Relaxed point defects in BaO (Fm-3m)

Each is one defect in a periodic cell, named by the atoms that it adds and removes. Nearby atoms may have rearranged, and its site needn't be the most stable one. Unless it was free, the lattice is the bulk crystal's, which may come from another functional.

Cs in place of one Ba atom (Ba26CsO27, charge +1), loosely relaxed in r2SCAN:
54
Lattice="-8.316 0 8.316 0 8.316 8.316 -8.316 8.316 0" pbc="T T T"
Cs -7.846 8.315 0.503
O -5.521 5.625 2.75
Ba -5.484 2.784 2.819
O -2.762 2.788 2.818
Ba -11.001 8.316 2.832
Ba -8.265 5.511 2.856
Ba -8.266 11.119 2.859
Ba -5.416 8.317 3.099
O -8.384 8.321 3.152
Ba -8.25 2.726 5.609
O -5.484 2.73 5.615
Ba -11 5.545 5.592
O -8.216 5.482 5.59
Ba -5.448 5.507 5.584
O -2.728 5.559 5.589
O -11.194 8.317 5.623
Ba -8.225 8.315 5.649
O -5.416 8.314 5.616
Ba -11 11.087 5.592
O -8.219 11.152 5.594
Ba -8.295 5.53 8.328
Ba -11.069 8.315 8.304
O -8.582 8.316 8.266
Ba -5.423 8.315 8.342
Ba -8.296 11.104 8.329
Ba -10.929 2.709 8.374
O -8.255 2.944 8.379
Ba -5.5 2.98 8.354
O -5.505 5.536 8.352
O -11.123 5.565 8.355
O -2.878 8.316 8.403
O -11.127 11.065 8.356
O -5.505 11.092 8.352
Ba -5.499 13.65 8.356
O -8.254 13.691 8.38
Ba -10.928 13.922 8.375
Ba -8.282 8.316 10.814
O -8.256 5.54 11.109
Ba -11.002 5.557 11.128
O -11.137 8.318 11.08
O -5.538 8.318 11.091
O -13.838 11.011 11.065
Ba -11.004 11.077 11.13
O -8.257 11.098 11.11
Ba -13.8 13.849 11.137
O -11.077 13.847 11.134
O -8.271 8.319 13.211
Ba -5.53 8.316 13.67
Ba -13.765 11.123 13.898
O -11.046 11.076 13.905
Ba -16.565 13.908 13.925
O -13.797 13.903 13.932
Ba -10.912 8.318 13.98
O -8.146 8.315 14.663

Cs in place of one Ba atom (Ba63CsO64, charge -1), relaxed in r2SCAN:
128
Lattice="-11.088 0 11.088 0 11.088 11.088 -11.088 11.088 0" pbc="T T T"
Cs 0 0.001 0.003
Ba -2.754 2.755 0.002
Ba -5.544 5.545 0.002
Ba -8.334 8.335 0.002
O -2.77 2.771 2.772
Ba 0 2.754 2.756
O -5.545 5.545 2.782
Ba -11.088 8.335 2.756
O -8.318 8.318 2.771
Ba -13.842 11.089 2.757
Ba -8.335 11.089 2.755
O -11.088 11.088 2.984
Ba -5.544 0.001 5.547
O -5.545 2.779 5.546
Ba -11.088 5.544 5.546
O -8.309 5.544 5.546
Ba -5.544 5.544 5.546
O -2.779 5.545 5.546
Ba 0 5.545 5.546
Ba -13.855 8.321 5.545
Ba -8.321 8.321 5.544
O -5.544 8.31 5.545
Ba -5.544 11.089 5.546
Ba -13.856 13.856 5.546
Ba -8.321 13.856 5.545
O -11.087 8.299 5.551
O -13.879 11.089 5.552
Ba -11.087 11.089 5.574
O -8.299 11.088 5.551
O -11.088 13.879 5.553
Ba -8.335 0 8.336
Ba -11.088 2.753 8.336
O -8.318 2.77 8.319
Ba -13.855 5.544 8.323
Ba -8.321 5.543 8.323
O -5.544 5.544 8.312
O -11.088 5.551 8.3
Ba -16.633 8.321 8.323
O -13.859 8.317 8.318
Ba -11.087 8.319 8.319
O -8.316 8.316 8.317
Ba -5.543 8.321 8.323
O -2.77 8.318 8.319
Ba 0 8.335 8.336
O -16.625 11.088 8.299
Ba -13.858 11.089 8.32
O -11.088 11.088 8.341
Ba -8.318 11.088 8.319
O -5.55 11.088 8.3
Ba -2.753 11.089 8.337
Ba -16.633 13.855 8.323
O -13.86 13.86 8.318
Ba -11.088 13.858 8.319
O -8.316 13.86 8.318
Ba -5.543 13.856 8.323
Ba -13.855 16.634 8.323
O -11.088 16.625 8.299
Ba -8.321 16.633 8.323
Ba -8.335 2.754 11.09
O -11.087 2.981 11.088
O -13.879 5.552 11.09
Ba -11.088 5.572 11.09
O -8.298 5.55 11.09
O -16.624 8.298 11.09
Ba -13.858 8.319 11.09
O -11.087 8.339 11.089
Ba -8.318 8.318 11.09
O -5.55 8.299 11.09
Ba -2.754 8.335 11.09
O -19.194 11.088 11.089
Ba -16.604 11.088 11.09
O -13.837 11.089 11.09
Ba -11.088 11.088 11.09
O -8.339 11.088 11.089
Ba -5.572 11.089 11.09
O -2.981 11.087 11.088
O -11.088 13.837 11.09
O -16.626 13.877 11.09
Ba -13.858 13.858 11.09
Ba -8.318 13.858 11.09
O -5.551 13.879 11.09
Ba -16.632 16.632 11.09
O -13.877 16.626 11.09
Ba -11.088 16.605 11.09
O -8.297 16.625 11.09
O -11.087 19.196 11.088
O -11.089 11.089 13.839
Ba -13.856 5.544 13.858
Ba -8.321 5.543 13.858
O -11.088 5.552 13.881
Ba -16.633 8.321 13.857
O -13.86 8.317 13.861
Ba -11.088 8.319 13.86
O -8.316 8.316 13.861
Ba -5.543 8.322 13.858
O -16.627 11.089 13.879
Ba -13.859 11.089 13.86
Ba -8.318 11.088 13.86
O -5.552 11.089 13.881
O -19.406 13.858 13.859
Ba -16.633 13.856 13.857
O -13.861 13.86 13.862
Ba -11.089 13.858 13.86
O -8.317 13.86 13.862
Ba -5.544 13.856 13.858
O -16.632 16.632 13.869
Ba -13.855 16.633 13.857
O -11.088 16.626 13.88
Ba -8.321 16.633 13.857
O -13.858 19.406 13.86
Ba -13.855 8.322 16.635
O -11.088 8.298 16.625
Ba -8.321 8.321 16.634
O -13.878 11.089 16.627
Ba -11.088 11.088 16.606
O -8.298 11.088 16.626
O -16.632 13.867 16.633
Ba -13.855 13.856 16.634
O -11.088 13.878 16.627
Ba -8.321 13.855 16.635
O -19.397 16.632 16.634
Ba -16.632 16.633 16.634
O -13.867 16.632 16.633
O -16.632 19.398 16.633
O -11.087 11.088 19.196
O -13.858 13.858 19.407
O -16.632 16.632 19.399
O -19.406 19.406 19.407
